Relaxed surfaces of CsNaSiAs2 (Fddd)

Miller indices refer to the conventional cell with roughly a = 9.1 Å, b = 9.1 Å, c = 28.0 Å. A slab's termination, or an adsorbate's site, needn't be the most stable one. Unless it was free, the lattice is the bulk crystal's, which may come from another functional.

A (001) slab (8 As, 4 Cs, 4 Na and 4 Si atoms), relaxed in r2SCAN:
20
Lattice="6.3752 0 0 0.0109 6.3752 0 0 0 31.1615" pbc="T T F"
Cs 4.591 0 8.776
As 5.299 3.195 10.493
As 1.224 0.002 10.557
Si 0.046 1.606 11.881
Na 3.198 1.656 11.886
Na 3.206 4.732 11.904
Si 0.052 4.78 11.883
As 5.206 0.007 13.187
As 1.167 3.191 13.285
Cs 1.643 0.046 15.525
Cs 4.74 3.139 15.637
As 1.596 3.62 17.876
As 4.784 5.951 17.974
Na 0.052 1.584 19.258
Na 3.129 1.586 19.275
Si 0.01 4.737 19.279
Si 3.184 4.738 19.281
As 4.785 3.558 20.605
As 1.597 5.864 20.668
Cs 4.782 0.19 22.385

A (001) slab (8 As, 4 Cs, 4 Na and 4 Si atoms), relaxed in r2SCAN with the first 8 atoms held:
20
Lattice="6.3752 0 0 0.0109 6.3752 0 0 0 28.8225" pbc="T T F"
Cs 4.837 0.056 13.242
Cs 1.544 3.132 13.242
As 2.024 0.003 15.581
As 4.357 3.185 15.581
Na 0.003 1.594 16.949
Si 3.19 1.594 16.939
Na 0.008 4.781 16.925
Si 3.196 4.781 16.935
As 1.604 3.785 8.666
As 4.788 5.778 8.666
Na 0.003 1.594 9.443
Na 3.19 1.594 9.477
Si 0.008 4.781 10.057
Si 3.196 4.781 10.062
As 4.787 3.442 11.309
As 1.605 6.121 11.309
As 1.99 3.193 18.329
As 4.402 6.37 18.329
Cs 4.908 3.191 20.241
Cs 1.484 6.372 20.241

A (013) slab (32 As, 16 Cs, 16 Na and 16 Si atoms), relaxed in r2SCAN:
80
Lattice="9.0236 0 0 0 20.0269 0 0 0 28.0182" pbc="T T F"
Na 3.606 4.585 7.83
Na 5.417 14.598 7.83
As 8.348 2.478 8.673
Si 8.053 4.78 8.678
As 6.144 5.932 8.721
As 0.675 12.492 8.673
Si 0.971 14.794 8.678
As 2.88 15.946 8.721
Cs 3.578 8.898 9.008
Cs 5.446 18.912 9.008
As 3.203 1.921 9.127
As 5.82 11.935 9.127
As 1.148 5.541 9.23
Cs 8.095 8.989 9.18
As 7.875 15.555 9.23
Cs 0.928 19.002 9.18
Si 1.316 3.192 9.784
Na 5.704 3.221 9.781
Na 3.319 13.235 9.781
Si 7.708 13.205 9.784
Si 3.458 1.663 11.486
Na 7.957 1.701 11.472
Na 1.066 11.715 11.472
Si 5.566 11.676 11.486
As 5.325 9.365 12.067
As 3.699 19.379 12.067
As 1.513 2.878 12.154
As 7.511 12.892 12.154
Cs 3.526 5.91 12.317
Cs 5.498 15.923 12.317
Cs 7.981 5.9 12.365
Cs 1.043 15.914 12.365
As 1.42 8.965 12.481
As 7.604 18.979 12.481
As 5.413 2.453 12.612
As 3.61 12.466 12.612
Na 1.143 0.174 13.18
Si 5.663 0.151 13.18
Si 3.361 10.165 13.18
Na 7.881 10.187 13.18
Si 1.151 8.616 14.838
Na 5.655 8.594 14.838
Na 3.369 18.607 14.838
Si 7.873 18.63 14.838
As 0.901 6.315 15.406
As 8.122 16.329 15.406
As 3.092 9.816 15.537
As 5.932 19.829 15.537
Cs 3.469 2.867 15.653
Cs 8.037 2.858 15.702
Cs 0.986 12.871 15.702
Cs 5.555 12.881 15.653
As 6.025 5.889 15.865
As 2.999 15.903 15.865
As 8.211 9.416 15.952
As 0.813 19.429 15.952
Na 3.446 7.066 16.546
Si 7.97 7.105 16.532
Si 1.054 17.118 16.532
Na 5.578 17.08 16.546
Na 1.193 5.546 18.237
Si 5.828 5.576 18.234
Si 3.196 15.589 18.234
Na 7.831 15.56 18.237
As 5.66 3.226 18.788
Cs 5.44 9.792 18.838
As 3.364 13.24 18.788
Cs 3.584 19.806 18.838
As 7.715 6.846 18.891
As 1.308 16.86 18.891
Cs 0.934 9.883 19.01
Cs 8.089 19.896 19.01
As 1.632 2.835 19.297
Si 3.541 3.987 19.341
As 3.837 6.289 19.345
As 7.391 12.849 19.297
Si 5.483 14.001 19.341
As 5.187 16.303 19.345
Na 8.118 4.183 20.188
Na 0.906 14.196 20.188

A (103) slab (32 As, 16 Cs, 16 Na and 16 Si atoms), relaxed in r2SCAN:
80
Lattice="9.0082 0 0 0 20.0425 0 0 0 28.0424" pbc="T T F"
Na 5.438 1.532 7.849
Na 8.074 11.553 7.849
Si 0.998 1.706 8.719
As 3.813 9.425 8.697
Si 3.506 11.728 8.719
As 0.691 19.446 8.697
As 2.911 2.847 8.778
As 1.593 12.868 8.778
Cs 1.022 5.95 8.969
Cs 3.482 15.972 8.969
As 7.675 8.88 9.138
As 5.838 18.901 9.138
As 7.891 2.481 9.257
Cs 5.496 5.913 9.297
As 5.621 12.502 9.257
Cs 8.016 15.934 9.297
Na 3.334 0.137 9.803
Si 7.715 0.131 9.807
Na 1.17 10.158 9.803
Si 5.797 10.153 9.807
Si 7.938 8.617 11.5
Na 3.428 8.678 11.505
Si 5.574 18.639 11.5
Na 1.076 18.699 11.505
As 8.189 6.302 12.052
As 5.323 16.323 12.052
As 6.005 9.842 12.174
As 7.507 19.863 12.174
Cs 5.441 2.798 12.261
Cs 8.072 12.819 12.261
Cs 0.993 2.886 12.402
Cs 3.511 12.907 12.402
As 3.105 5.924 12.502
As 1.4 15.945 12.502
As 0.878 9.401 12.644
As 3.626 19.422 12.644
Si 1.138 7.096 13.185
Na 5.659 7.153 13.227
Si 3.367 17.117 13.185
Na 7.853 17.174 13.227
Na 7.853 5.509 14.816
Na 5.659 15.531 14.816
Si 3.367 5.566 14.858
Si 1.138 15.587 14.858
As 3.626 3.261 15.399
As 0.878 13.282 15.399
As 1.4 6.738 15.54
As 3.105 16.76 15.54
Cs 3.511 9.776 15.64
Cs 0.993 19.798 15.64
Cs 8.072 9.864 15.781
Cs 5.441 19.885 15.781
As 7.507 2.82 15.869
As 6.005 12.841 15.869
As 5.323 6.36 15.991
As 8.189 16.382 15.991
Na 1.076 3.984 16.537
Si 5.574 4.045 16.543
Na 3.428 14.006 16.537
Si 7.938 14.066 16.543
Na 3.334 2.504 18.24
Si 7.715 2.509 18.235
Na 1.17 12.525 18.24
Si 5.797 12.531 18.235
Cs 8.016 6.749 18.745
Cs 5.496 16.77 18.745
As 7.891 0.16 18.786
As 5.621 10.181 18.786
As 5.838 3.782 18.904
As 7.675 13.804 18.904
Cs 3.482 6.712 19.074
Cs 1.022 16.733 19.074
Si 0.998 0.934 19.323
As 0.691 3.237 19.345
As 1.593 9.815 19.264
Si 3.506 10.956 19.323
As 3.813 13.259 19.345
As 2.911 19.837 19.264
Na 5.438 1.109 20.193
Na 8.074 11.13 20.193

A (115) slab (24 As, 12 Cs, 12 Na and 12 Si atoms), relaxed in r2SCAN:
60
Lattice="6.3752 0 0 -3.2149 21.7374 0 0 0 29.403" pbc="T T F"
Na 3.184 8.394 7.888
As 0.007 8.453 8.701
Na -1.358 19.64 8.94
Cs -0.011 4.788 8.972
As 2.966 21.689 9.271
As 2.656 17.614 9.366
Si 2.035 19.793 9.865
Cs 3.32 13.92 10.037
As 3.19 6.259 10.076
Si 1.571 8.056 10.423
Si 4.815 8.053 10.42
As 3.196 9.794 10.443
Cs 3.142 1.359 10.89
Si 1.505 17.321 11.438
Na -1.655 17.399 11.373
As 0.363 19.444 11.469
As 0.345 15.238 11.556
Cs 0.005 11.371 11.844
As 0.004 7.787 12.223
Na 1.633 5.407 12.478
Na 4.76 5.396 12.468
As 0.018 3.012 12.911
Cs 3.241 21.089 13.249
As 2.712 17.129 13.489
Si 1.562 15.047 13.615
As 2.757 12.981 13.691
Na -1.619 15.111 13.689
Cs 3.214 9.099 14.086
As 3.205 1.262 14.552
Si 1.605 3.041 14.703
Si 4.803 3.039 14.7
As 3.203 4.818 14.851
Cs -0.021 18.718 15.317
Na -1.563 12.707 15.714
As 0.436 14.836 15.712
Si 1.631 12.771 15.788
As 0.482 10.689 15.914
Cs -0.048 6.728 16.154
As 0.015 3.068 16.492
Na 1.648 0.684 16.935
Na 4.775 0.673 16.925
As 3.189 20.031 17.18
Cs 3.188 16.447 17.559
As 2.848 12.579 17.847
As 2.83 8.373 17.934
Na -1.527 10.419 18.03
Si 1.688 10.496 17.965
Cs 3.266 4.721 18.513
As -0.003 18.024 18.96
Si -1.622 19.764 18.983
Si 1.622 19.761 18.98
As 0.003 21.558 19.327
Cs -0.127 13.897 19.366
Si 1.158 8.025 19.538
As 0.537 10.204 20.037
As 0.227 6.128 20.132
Cs 0.044 1.291 20.431
Na 4.551 8.178 20.463
As 3.186 19.364 20.702
Na 0.009 19.423 21.515
